Relaxed structures from a DFT study of one Ru atom on free-standing monolayer 1H-MoS2 with Nb in place of one Mo

They can include metastable forms and reference structures, such as a clean host or a free molecule. Learned potentials proposed many of the starting structures, and made any amorphous part.

A slab (Mo26NbRuS54, net moment 3 μB), relaxed in r2SCAN+rVV10:
82
Lattice="14.2758 8.2421 0 -14.2758 8.2421 0 0 0 17" pbc="T T F"
S -0.011 2.295 6.717
S 12.339 7.125 6.762
S 1.899 15.376 6.776
S 3.176 1.841 7.041
S -4.774 4.585 7.048
S 4.754 4.589 7.044
S 7.894 4.565 7.045
S -1.631 4.678 7.039
S 1.612 4.681 7.037
S -9.449 7.308 7.034
S 9.424 7.307 7.036
S -3.196 7.353 7.048
S -0.011 7.365 7.036
S 3.174 7.356 7.047
S -7.94 10.071 7.047
S -4.797 10.058 7.047
S -1.612 10.062 7.034
S 1.591 10.064 7.035
S 4.774 10.062 7.049
S -3.246 12.748 7.028
S -0.01 12.776 7.006
S 3.221 12.753 7.029
S 6.359 12.808 7.048
S -6.341 7.318 7.054
S 6.319 7.321 7.054
S 7.921 10.073 7.051
S 11.085 10.08 7.051
Nb -0.021 0.051 7.33
Mo -1.634 13.667 8.539
Mo 1.608 13.669 8.542
Mo -4.767 2.751 8.602
Mo -1.596 2.834 8.565
Mo 1.582 2.832 8.556
Mo 4.748 2.754 8.596
Mo -6.349 5.49 8.613
Mo -3.203 5.534 8.606
Mo 3.182 5.537 8.603
Mo 6.327 5.491 8.611
Mo 9.474 5.475 8.595
Mo -0.011 5.553 8.593
Mo -11.05 8.217 8.564
Mo -7.918 8.236 8.608
Mo -4.776 8.245 8.615
Mo 4.753 8.248 8.615
Mo 7.895 8.237 8.609
Mo 11.028 8.207 8.568
Mo -1.6 8.255 8.603
Mo 1.578 8.256 8.603
Mo -6.369 10.984 8.61
Mo -3.209 10.961 8.598
Mo -0.012 10.975 8.576
Mo 3.185 10.965 8.6
Mo 6.346 10.986 8.612
Mo 4.776 13.72 8.596
Ru -0.036 0.109 9.573
S -3.16 1.827 10.114
S 3.141 1.832 10.108
S -1.616 4.64 10.143
S 1.598 4.638 10.139
S -9.499 7.321 10.149
S -3.197 12.788 10.135
S -0.013 12.817 10.092
S 3.172 12.794 10.138
S -4.765 4.577 10.168
S 4.744 4.578 10.164
S 7.908 4.571 10.168
S -6.349 7.32 10.174
S -3.185 7.349 10.171
S 3.163 7.35 10.17
S 6.325 7.32 10.174
S 9.471 7.316 10.151
S -0.01 7.355 10.165
S -7.954 10.073 10.164
S -4.785 10.07 10.171
S -1.595 10.081 10.153
S 1.573 10.082 10.153
S 4.762 10.073 10.173
S 7.932 10.073 10.167
S 6.343 12.815 10.17
S -1.802 15.417 10.225
S 1.757 15.44 10.215
S -0.003 2.197 10.283

A slab (Mo26NbRuS54, net moment 3 μB), relaxed in r2SCAN+rVV10:
82
Lattice="14.2758 8.2421 0 -14.2758 8.2421 0 0 0 17" pbc="T T F"
S -0.047 2.148 6.744
S 1.843 15.382 6.734
S -4.771 4.579 6.839
S 1.58 4.633 6.844
S 4.736 4.576 6.824
S 7.907 4.579 6.823
S 12.504 7.236 6.789
S -9.48 7.313 6.845
S -6.345 7.322 6.822
S -3.187 7.35 6.824
S 3.156 7.346 6.821
S 6.323 7.321 6.82
S -0.019 7.351 6.828
S -7.955 10.075 6.824
S -4.785 10.077 6.82
S -1.598 10.088 6.837
S 1.569 10.082 6.837
S 4.761 10.067 6.824
S 7.925 10.076 6.838
S 6.348 12.811 6.829
S -3.182 1.842 6.899
S 3.132 1.82 6.877
S -1.628 4.625 6.862
S 9.478 7.332 6.852
S -3.2 12.805 6.85
S -0.006 12.831 6.897
S 3.185 12.779 6.861
Ru -14.187 8.291 7.425
Mo 4.74 2.749 8.386
Mo 1.562 2.834 8.423
Mo -6.352 5.495 8.389
Mo -3.207 5.54 8.397
Mo -0.018 5.546 8.401
Mo 3.169 5.528 8.384
Mo 6.32 5.49 8.379
Mo 9.475 5.484 8.397
Mo -11.05 8.196 8.423
Mo -7.912 8.242 8.385
Mo 4.748 8.241 8.379
Mo 7.888 8.237 8.391
Mo 11.019 8.244 8.445
Mo -4.774 8.252 8.379
Mo -1.604 8.26 8.389
Mo 1.571 8.255 8.387
Mo -6.371 10.99 8.379
Mo -3.208 10.975 8.39
Mo -0.013 10.983 8.41
Mo 3.182 10.955 8.396
Mo 6.34 10.984 8.39
Mo 9.492 11.001 8.414
Mo -1.642 13.686 8.441
Mo 4.786 13.714 8.401
Mo -1.635 2.827 8.455
Mo 1.625 13.678 8.452
Nb 0.029 0.023 9.668
S 3.159 1.836 9.935
S 4.743 4.582 9.941
S 7.891 4.569 9.944
S -6.339 7.329 9.943
S 3.164 7.348 9.942
S 6.31 7.314 9.942
S -3.196 7.363 9.949
S -7.946 10.078 9.941
S -4.796 10.07 9.942
S 4.766 10.052 9.949
S -4.781 4.6 9.959
S -1.639 4.683 9.965
S 1.598 4.671 9.956
S -9.439 7.31 9.955
S 9.42 7.312 9.964
S -0.016 7.364 9.954
S -1.613 10.074 9.954
S 1.58 10.064 9.957
S 7.903 10.069 9.956
S 11.054 10.095 9.979
S 3.226 12.742 9.963
S -3.244 12.765 9.963
S -0.017 12.792 9.973
S 6.359 12.807 9.956
S 12.36 7.15 10.208
S -0.02 2.267 10.26
S 1.952 15.348 10.266
